Relaxed surfaces of Ga3InN4 (Cm)

Miller indices refer to the conventional cell with roughly a = 12.0 Å, b = 3.3 Å, c = 5.7 Å, beta = 117.9°. A slab's termination, or an adsorbate's site, needn't be the most stable one. Unless it was free, the lattice is the bulk crystal's, which may come from another functional.

A (010) slab with H added as an adsorbate (15 Ga, 1 H, 5 In and 20 N atoms, net moment 1 μB), relaxed in r2SCAN with the first 24 atoms held:
41
Lattice="5.681 0 0 0.0551 10.6706 0 0 0 20.8722" pbc="T T F"
N 5.64 1.947 5.757
N 0.118 7.308 5.916
In 3.898 8.128 5.887
N 3.778 10.165 5.946
N 3.889 4.651 6.057
Ga 5.436 0.168 6.191
Ga 4.046 2.809 6.153
Ga 5.529 5.519 6.229
In 1 2.688 7.448
Ga 2.807 0.052 7.533
Ga 2.862 5.352 7.538
N 2.756 7.289 7.466
Ga 0.974 8.023 7.5
N 0.98 10.041 7.549
N 2.989 2.014 7.557
N 1.002 4.806 7.584
Ga 5.631 0.018 9.186
N 5.635 1.96 9.186
Ga 3.851 2.711 9.186
N 3.832 4.733 9.186
Ga 0.044 5.41 9.186
N 0.151 7.379 9.186
In 3.794 8.025 9.186
N 3.786 10.16 9.186
Ga 2.783 0.05 10.771
N 2.978 2 10.824
N 1.004 4.82 10.795
Ga 2.864 5.396 10.826
N 0.977 10.033 10.808
In 0.997 2.714 10.927
N 2.764 7.328 10.912
Ga 0.959 7.994 10.882
Ga 5.478 0.148 12.132
Ga 5.53 5.571 12.144
Ga 4.056 2.831 12.198
N 3.903 4.655 12.29
N 5.705 7.365 12.411
N 3.799 10.094 12.367
N 5.624 1.913 12.613
In 3.682 7.907 12.833
H 3.401 10.594 13.163

A (010) slab with H added as an adsorbate (15 Ga, 1 H, 5 In and 20 N atoms, net moment 0.7 μB), relaxed in r2SCAN with the first 24 atoms held:
41
Lattice="5.681 0 0 0.0551 10.6706 0 0 0 20.8722" pbc="T T F"
N 5.64 1.947 5.757
N 0.118 7.308 5.916
In 3.898 8.128 5.887
N 3.778 10.165 5.946
N 3.889 4.651 6.057
Ga 5.436 0.168 6.191
Ga 4.046 2.809 6.153
Ga 5.529 5.519 6.229
In 1 2.688 7.448
Ga 2.807 0.052 7.533
Ga 2.862 5.352 7.538
N 2.756 7.289 7.466
Ga 0.974 8.023 7.5
N 0.98 10.041 7.549
N 2.989 2.014 7.557
N 1.002 4.806 7.584
Ga 5.631 0.018 9.186
N 5.635 1.96 9.186
Ga 3.851 2.711 9.186
N 3.832 4.733 9.186
Ga 0.044 5.41 9.186
N 0.151 7.379 9.186
In 3.794 8.025 9.186
N 3.786 10.16 9.186
Ga 2.83 0.002 10.849
N 3.008 1.987 10.826
In 1.034 2.711 10.847
N 1 4.814 10.814
Ga 2.864 5.403 10.833
N 0.997 10.047 10.808
N 2.762 7.319 10.913
Ga 0.963 8.002 10.872
Ga 4.002 2.835 12.187
Ga 5.526 5.592 12.157
Ga 5.48 10.652 12.156
N 3.908 4.649 12.317
N 5.713 7.379 12.42
N 3.763 10.144 12.447
N 5.62 1.879 12.567
In 3.696 8.037 12.778
H 0.381 2.126 13.449

A (010) slab (15 Ga, 5 In and 20 N atoms), relaxed in r2SCAN with the first 24 atoms held:
40
Lattice="5.681 0 0 0.0551 10.6706 0 0 0 20.8722" pbc="T T F"
N 5.64 1.947 5.757
N 0.118 7.308 5.916
In 3.898 8.128 5.887
N 3.778 10.165 5.946
N 3.889 4.651 6.057
Ga 5.436 0.168 6.191
Ga 4.046 2.809 6.153
Ga 5.529 5.519 6.229
In 1 2.688 7.448
Ga 2.807 0.052 7.533
Ga 2.862 5.352 7.538
N 2.756 7.289 7.466
Ga 0.974 8.023 7.5
N 0.98 10.041 7.549
N 2.989 2.014 7.557
N 1.002 4.806 7.584
Ga 5.631 0.018 9.186
N 5.635 1.96 9.186
Ga 3.851 2.711 9.186
N 3.832 4.733 9.186
Ga 0.044 5.41 9.186
N 0.151 7.379 9.186
In 3.794 8.025 9.186
N 3.786 10.16 9.186
Ga 2.809 0.052 10.841
N 2.99 2.014 10.815
N 1.002 4.805 10.788
Ga 2.862 5.351 10.832
N 0.983 10.041 10.825
In 1.001 2.686 10.925
N 2.757 7.288 10.904
Ga 0.976 8.023 10.873
Ga 5.53 5.517 12.141
Ga 5.439 0.167 12.181
Ga 4.047 2.809 12.219
N 3.888 4.651 12.314
N 3.785 10.161 12.422
N 0.121 7.307 12.456
In 3.901 8.125 12.481
N 5.641 1.946 12.615

A (010) slab (15 Ga, 5 In and 20 N atoms), relaxed in HSE06+D4 with the first 24 atoms held:
40
Lattice="5.681 0 0 0.0551 10.6706 0 0 0 20.8722" pbc="T T F"
N 5.64 1.947 5.757
N 0.118 7.308 5.916
In 3.898 8.128 5.887
N 3.778 10.165 5.946
N 3.889 4.651 6.057
Ga 5.436 0.168 6.191
Ga 4.046 2.809 6.153
Ga 5.529 5.519 6.229
In 1 2.688 7.448
Ga 2.807 0.052 7.533
Ga 2.862 5.352 7.538
N 2.756 7.289 7.466
Ga 0.974 8.023 7.5
N 0.98 10.041 7.549
N 2.989 2.014 7.557
N 1.002 4.806 7.584
Ga 5.631 0.018 9.186
N 5.635 1.96 9.186
Ga 3.851 2.711 9.186
N 3.832 4.733 9.186
Ga 0.044 5.41 9.186
N 0.151 7.379 9.186
In 3.794 8.025 9.186
N 3.786 10.16 9.186
Ga 2.801 0.06 10.819
N 2.978 2.018 10.797
N 1.005 4.803 10.773
Ga 2.857 5.357 10.813
N 0.984 10.042 10.805
In 1.006 2.698 10.894
N 2.758 7.292 10.885
Ga 0.981 8.028 10.851
Ga 5.436 0.177 12.141
Ga 5.526 5.522 12.108
Ga 4.047 2.817 12.179
N 3.891 4.654 12.281
N 0.11 7.309 12.418
In 3.911 8.137 12.428
N 3.788 10.159 12.385
N 5.639 1.955 12.561

A (010) slab with H added as an adsorbate (15 Ga, 1 H, 5 In and 20 N atoms, net moment 1 μB), relaxed in HSE06+D4 with the first 24 atoms held:
41
Lattice="5.681 0 0 0.0551 10.6706 0 0 0 20.8722" pbc="T T F"
N 5.64 1.947 5.757
N 0.118 7.308 5.916
In 3.898 8.128 5.887
N 3.778 10.165 5.946
N 3.889 4.651 6.057
Ga 5.436 0.168 6.191
Ga 4.046 2.809 6.153
Ga 5.529 5.519 6.229
In 1 2.688 7.448
Ga 2.807 0.052 7.533
Ga 2.862 5.352 7.538
N 2.756 7.289 7.466
Ga 0.974 8.023 7.5
N 0.98 10.041 7.549
N 2.989 2.014 7.557
N 1.002 4.806 7.584
Ga 5.631 0.018 9.186
N 5.635 1.96 9.186
Ga 3.851 2.711 9.186
N 3.832 4.733 9.186
Ga 0.044 5.41 9.186
N 0.151 7.379 9.186
In 3.794 8.025 9.186
N 3.786 10.16 9.186
Ga 2.776 0.058 10.751
N 2.968 2.003 10.805
N 1.007 4.814 10.778
Ga 2.858 5.4 10.805
N 0.981 10.036 10.79
In 1.003 2.722 10.896
N 2.763 7.329 10.885
Ga 0.963 8 10.862
Ga 5.474 0.157 12.092
Ga 5.525 5.573 12.107
Ga 4.057 2.839 12.156
N 3.903 4.658 12.256
N 3.803 10.1 12.333
N 5.699 7.363 12.374
N 5.623 1.921 12.559
In 3.692 7.919 12.78
H 3.407 10.583 13.137
